Relaxed surfaces of V3Zn3C (Fd-3m)

Miller indices refer to the conventional cell with roughly a = 11.1 Å. A slab's termination, or an adsorbate's site, needn't be the most stable one. Unless it was free, the lattice is the bulk crystal's, which may come from another functional.

A (111) slab (8 C, 24 V and 24 Zn atoms), relaxed in PBEsol with the first 21 atoms held:
56
Lattice="7.7984 0 0 -3.8992 6.7536 0 0 0 26.4522" pbc="T T F"
V -0.574 1.92 10.791
V 4.473 1.92 10.791
V 1.95 6.291 10.791
Zn 1.95 1.832 12.305
Zn 0.612 4.149 12.305
Zn 3.287 4.149 12.305
V -1.95 4.039 12.383
V -3.325 6.422 12.383
V -0.574 6.422 12.383
Zn 5.849 1.126 12.805
Zn 0 2.251 13.647
Zn 3.899 2.251 13.647
C -1.95 5.628 13.647
Zn 1.95 5.628 13.647
Zn 1.95 3.377 14.49
V 1.95 0.463 14.912
V -0.574 4.834 14.912
V 4.473 4.834 14.912
Zn 4.511 0.353 14.989
Zn 7.187 0.353 14.989
Zn 5.849 2.67 14.989
Zn 1.95 1.026 7.281
Zn -0.086 4.552 7.281
Zn 3.986 4.552 7.281
C 5.849 1.126 7.675
Zn -1.95 5.628 8.093
Zn 0.634 2.617 8.542
Zn 3.265 2.617 8.542
Zn 1.95 4.895 8.542
V 4.439 0.312 8.6
V 7.258 0.312 8.6
V 5.849 2.753 8.6
V 1.95 0.452 10.155
V -0.584 4.839 10.155
V 4.483 4.839 10.155
Zn 1.95 3.377 10.44
C 0 0 10.481
C 3.899 0 10.481
C -1.95 3.377 10.481
V 0.514 2.548 16.468
V 3.385 2.548 16.468
V 1.95 5.034 16.468
C 1.95 1.129 16.797
C 0.003 4.501 16.797
C 3.897 4.501 16.797
Zn 5.849 1.126 16.926
V -1.95 4.073 17.146
V -3.296 6.405 17.146
V -0.603 6.405 17.146
V 1.95 1.965 18.584
V 0.727 4.083 18.584
V 3.172 4.083 18.584
Zn -0.646 1.878 18.912
Zn 4.545 1.878 18.912
Zn 1.95 6.373 18.912
Zn -1.95 5.628 19.216

A (111) slab (8 C, 24 V and 24 Zn atoms), relaxed in PBEsol with the first 21 atoms held:
56
Lattice="7.7984 0 0 -3.8992 6.7536 0 0 0 25.7804" pbc="T T F"
V 1.95 0.463 11.478
V -0.574 4.834 11.478
V 4.473 4.834 11.478
C 0 0 11.806
C 3.899 0 11.806
C -1.95 3.377 11.806
Zn 1.95 3.377 11.806
V -0.574 1.92 12.133
V 4.473 1.92 12.133
V 1.95 6.291 12.133
Zn 1.95 1.832 13.647
Zn 0.612 4.149 13.647
Zn 3.287 4.149 13.647
V -1.95 4.039 13.725
V -3.325 6.422 13.725
V -0.574 6.422 13.725
Zn 5.849 1.126 14.147
Zn 0 2.251 14.989
Zn 3.899 2.251 14.989
C -1.95 5.628 14.989
Zn 1.95 5.628 14.989
Zn -1.95 4.095 6.977
Zn -3.277 6.394 6.977
Zn -0.622 6.394 6.977
Zn 1.95 3.377 7.52
V -0.623 1.891 7.563
V 4.523 1.891 7.563
V 1.95 6.348 7.563
Zn 1.95 1.123 8.513
Zn -0.002 4.504 8.513
Zn 3.902 4.504 8.513
C 5.849 1.126 8.767
Zn -1.95 5.628 9.435
V 4.439 0.311 9.885
V 7.259 0.311 9.885
Zn 0.613 2.605 9.934
Zn 3.286 2.605 9.934
V 5.849 2.754 9.885
Zn 1.95 4.92 9.934
Zn 1.95 3.377 15.825
V 1.95 0.485 16.226
V -0.555 4.823 16.226
V 4.454 4.823 16.226
Zn 4.561 0.382 16.375
Zn 7.136 0.382 16.375
Zn 5.849 2.612 16.375
V 0.562 2.576 17.772
V 3.337 2.576 17.772
V 1.95 4.979 17.772
C 1.95 1.192 18.278
V -1.95 4.105 18.308
C 0.057 4.469 18.278
C 3.842 4.469 18.278
V -3.269 6.39 18.308
V -0.631 6.39 18.308
Zn 5.849 1.126 18.488

A (110) slab (12 C, 36 V and 36 Zn atoms), relaxed in PBEsol with the first 32 atoms held:
84
Lattice="7.7984 0 0 0 11.0285 0 0 0 27.4812" pbc="T T F"
C 1.95 2.757 11.791
Zn 5.849 2.757 11.791
Zn 1.95 8.271 11.791
C 5.849 8.271 11.791
V 0.574 1.379 12.365
V 3.325 1.379 12.365
Zn 5.849 5.082 12.403
Zn 1.95 5.947 12.403
V 4.473 9.65 12.365
V 7.225 9.65 12.365
C 0 0 13.741
C 3.899 0 13.741
V 5.849 0.567 13.741
Zn 4.511 3.19 13.741
Zn 7.187 3.19 13.741
V 1.95 3.324 13.741
Zn 0 5.514 13.741
Zn 3.899 5.514 13.741
V 5.849 7.704 13.741
Zn 0.612 7.839 13.741
Zn 3.287 7.839 13.741
V 1.95 10.462 13.741
V 0.574 1.379 15.116
V 3.325 1.379 15.116
Zn 5.849 5.082 15.078
Zn 1.95 5.947 15.078
V 4.473 9.65 15.116
V 7.225 9.65 15.116
C 1.95 2.757 15.69
Zn 5.849 2.757 15.69
Zn 1.95 8.271 15.69
C 5.849 8.271 15.69
Zn 5.849 4.689 7.466
Zn 1.95 6.34 7.466
V 0.705 4.267 8.68
V 3.194 4.267 8.68
V 4.604 6.761 8.68
V 7.093 6.761 8.68
Zn 4.588 2.344 9.613
Zn 7.11 2.344 9.613
Zn 0.689 8.684 9.613
Zn 3.21 8.684 9.613
Zn 0 0 9.671
Zn 3.899 0 9.671
V 1.95 2.366 9.873
V 5.849 4.83 9.93
V 1.95 6.198 9.93
V 5.849 8.663 9.873
C 0 5.514 10.003
C 3.899 5.514 10.003
Zn 5.849 0.42 11.056
Zn 1.95 10.608 11.056
V 0.524 4.114 11.316
V 3.375 4.114 11.316
V 4.423 6.915 11.316
V 7.275 6.915 11.316
V 0.541 4.108 16.229
V 3.358 4.108 16.229
V 4.44 6.921 16.229
V 7.258 6.921 16.229
Zn 5.849 0.42 16.368
Zn 1.95 10.609 16.368
V 1.95 2.226 17.598
V 5.849 4.98 17.643
C 0 5.514 17.566
C 3.899 5.514 17.566
V 1.95 6.049 17.643
V 5.849 8.803 17.598
Zn 0 0 17.722
Zn 3.899 0 17.722
Zn 4.536 2.303 17.68
Zn 7.161 2.303 17.68
Zn 0.637 8.726 17.68
Zn 3.262 8.726 17.68
V 0.537 4.198 18.961
V 3.362 4.198 18.961
V 4.436 6.83 18.961
V 7.261 6.83 18.961
C 1.95 3.019 19.315
C 5.849 8.009 19.315
Zn 5.849 2.857 19.67
Zn 1.95 8.172 19.67
Zn 5.849 5.126 20.289
Zn 1.95 5.903 20.289

A (211) slab (20 C, 60 V and 60 Zn atoms), relaxed in PBEsol with the first 52 atoms held:
140
Lattice="7.7984 0 0 0 19.102 0 0 0 25.816" pbc="T T F"
V 0.574 6.04 10.988
V 3.325 6.04 10.988
V 0.574 10.815 10.988
V 3.325 10.815 10.988
Zn 0.612 17.26 11.01
Zn 3.287 17.26 11.01
Zn 5.849 4.526 11.076
V 5.849 12.407 11.12
V 5.849 17.183 11.12
Zn 1.95 0 11.782
C 5.849 0 11.782
Zn 1.95 4.026 11.782
C 1.95 9.551 11.782
Zn 5.849 9.551 11.782
Zn 1.95 15.076 11.782
V 5.849 1.919 12.445
V 5.849 6.695 12.445
Zn 5.849 14.576 12.489
Zn 0.612 1.842 12.555
Zn 3.287 1.842 12.555
V 0.574 8.287 12.577
V 3.325 8.287 12.577
V 0.574 13.062 12.577
V 3.325 13.062 12.577
C 0 6.367 12.908
C 3.899 6.367 12.908
Zn 0 15.918 12.908
Zn 3.899 15.918 12.908
V 4.473 4.448 13.239
V 7.225 4.448 13.239
V 4.473 18.775 13.239
V 7.225 18.775 13.239
Zn 4.511 10.893 13.261
Zn 7.187 10.893 13.261
Zn 1.95 17.26 13.327
V 1.95 6.04 13.371
V 1.95 10.815 13.371
Zn 1.95 3.184 14.034
C 5.849 3.184 14.034
Zn 5.849 8.709 14.034
C 1.95 12.735 14.034
Zn 5.849 12.735 14.034
Zn 5.849 16.761 14.034
V 1.95 0.327 14.696
Zn 1.95 8.209 14.74
V 1.95 14.654 14.696
V 4.473 1.919 14.828
V 7.225 1.919 14.828
V 4.473 6.695 14.828
V 7.225 6.695 14.828
Zn 4.511 14.576 14.806
Zn 7.187 14.576 14.806
Zn 5.849 2.491 7.078
Zn 1.95 8.674 7.172
C 5.849 12.856 7.65
Zn 5.849 8.216 7.86
Zn 0.673 14.469 8.006
Zn 3.226 14.469 8.006
V 5.849 14.667 8.14
V 5.849 0.123 8.214
V 0.501 1.786 8.279
V 3.398 1.786 8.279
Zn 4.421 4.371 8.318
Zn 7.276 4.371 8.318
V 0.594 6.818 8.327
V 3.306 6.818 8.327
C 0.073 18.991 8.332
C 3.826 18.991 8.332
Zn 0.106 9.641 8.363
Zn 3.793 9.641 8.363
Zn 1.95 11.262 8.448
V 4.482 12.363 8.844
V 7.216 12.363 8.844
V 4.462 17.158 8.792
V 7.236 17.158 8.792
V 1.95 4.293 9.048
V 1.95 18.712 9.018
Zn 5.849 6.226 9.331
Zn 1.95 16.071 9.297
Zn 5.849 2.368 9.513
Zn 5.849 10.331 9.512
C 1.95 6.243 9.572
C 5.849 15.936 9.589
V 4.436 0.367 10.347
V 7.261 0.367 10.347
Zn 1.95 1.848 10.287
V 1.95 8.184 10.286
Zn 4.532 8.179 10.262
Zn 7.165 8.179 10.262
V 1.95 13.044 10.275
V 4.424 14.681 10.325
V 7.273 14.681 10.325
Zn 3.905 3.236 10.594
Zn 7.793 3.236 10.594
C 3.9 12.744 10.691
C 7.797 12.744 10.691
C 0.002 -0.001 15.123
C 3.897 -0.001 15.123
Zn 0.063 9.568 15.233
Zn 3.837 9.568 15.233
V 0.534 12.344 15.445
V 3.365 12.344 15.445
V 0.477 17.145 15.44
V 3.422 17.145 15.44
V 5.849 4.53 15.546
Zn 5.849 10.892 15.482
V 5.849 18.823 15.531
Zn 0.61 4.487 15.592
Zn 3.289 4.487 15.592
C 5.849 6.479 16.233
C 1.95 15.982 16.22
Zn 1.95 2.31 16.359
Zn 1.95 6.444 16.377
Zn 5.849 15.885 16.46
Zn 1.95 10.347 16.673
V 5.849 13.149 16.783
V 5.849 8.433 16.943
V 0.53 0.243 16.986
V 3.369 0.243 16.986
Zn 5.849 1.925 17.037
V 0.556 14.792 17.012
V 3.344 14.792 17.012
Zn 0.591 8.322 17.375
Zn 3.308 8.322 17.375
V 4.482 5.956 17.484
V 7.215 5.956 17.484
V 4.422 11.004 17.517
V 7.275 11.004 17.517
V 1.95 12.75 17.463
C 3.977 12.937 17.454
C 7.721 12.937 17.454
V 1.95 17.393 17.59
Zn 0.058 3.095 17.681
Zn 3.841 3.095 17.681
Zn 1.95 4.652 18.046
Zn 4.474 17.187 17.987
Zn 7.224 17.187 17.987
C 5.849 9.912 18.131
Zn 5.849 0.045 18.431
Zn 5.849 4.098 18.602

A (100) slab (8 C, 24 V and 24 Zn atoms), relaxed in PBEsol:
56
Lattice="7.7984 0 0 0 7.7984 0 0 0 25.5885" pbc="T T F"
V 4.148 1.278 7.689
V 7.549 6.52 7.689
Zn 1.863 2.549 8.004
Zn 2.036 5.25 8.004
V 1.95 0 8.553
Zn 3.839 3.774 8.558
Zn 0.06 4.025 8.558
C 7.756 0.207 8.759
C 3.941 7.592 8.759
Zn 5.97 2.533 8.939
Zn 5.728 5.265 8.939
V 5.849 0 9.352
V 3.342 1.447 10.029
V 0.558 6.352 10.029
V 0.503 1.52 10.091
V 3.396 6.279 10.091
Zn 4.489 3.908 10.929
Zn 7.209 3.89 10.929
V 1.95 3.899 10.968
C 1.951 1.96 11.434
Zn 5.841 1.972 11.391
C 1.948 5.839 11.434
Zn 5.857 5.827 11.391
Zn 4.509 -0.001 11.842
Zn 7.188 0.001 11.842
V 1.95 0 11.906
V 0.553 2.491 12.81
V 3.358 2.503 12.779
V 0.542 5.296 12.779
V 3.346 5.307 12.81
Zn 5.848 1.339 13.746
V 5.849 3.899 13.683
Zn 5.849 6.459 13.746
Zn 0.022 0.008 14.198
C 0.01 3.898 14.155
C 3.889 3.9 14.155
Zn 3.877 7.791 14.198
V 1.95 3.899 14.621
Zn 1.959 1.36 14.66
Zn 1.941 6.438 14.66
V 4.329 2.453 15.497
V 7.368 5.346 15.497
V 7.296 2.507 15.559
V 4.402 5.291 15.559
V 5.849 0 16.237
Zn 3.316 0.121 16.65
Zn 0.583 7.677 16.65
C 5.642 1.908 16.83
C 6.055 5.891 16.83
Zn 1.824 2.01 17.03
V 5.849 3.899 17.036
Zn 2.075 5.788 17.03
Zn 3.3 3.812 17.584
Zn 0.599 3.986 17.584
V 7.127 1.701 17.9
V 4.57 6.098 17.9
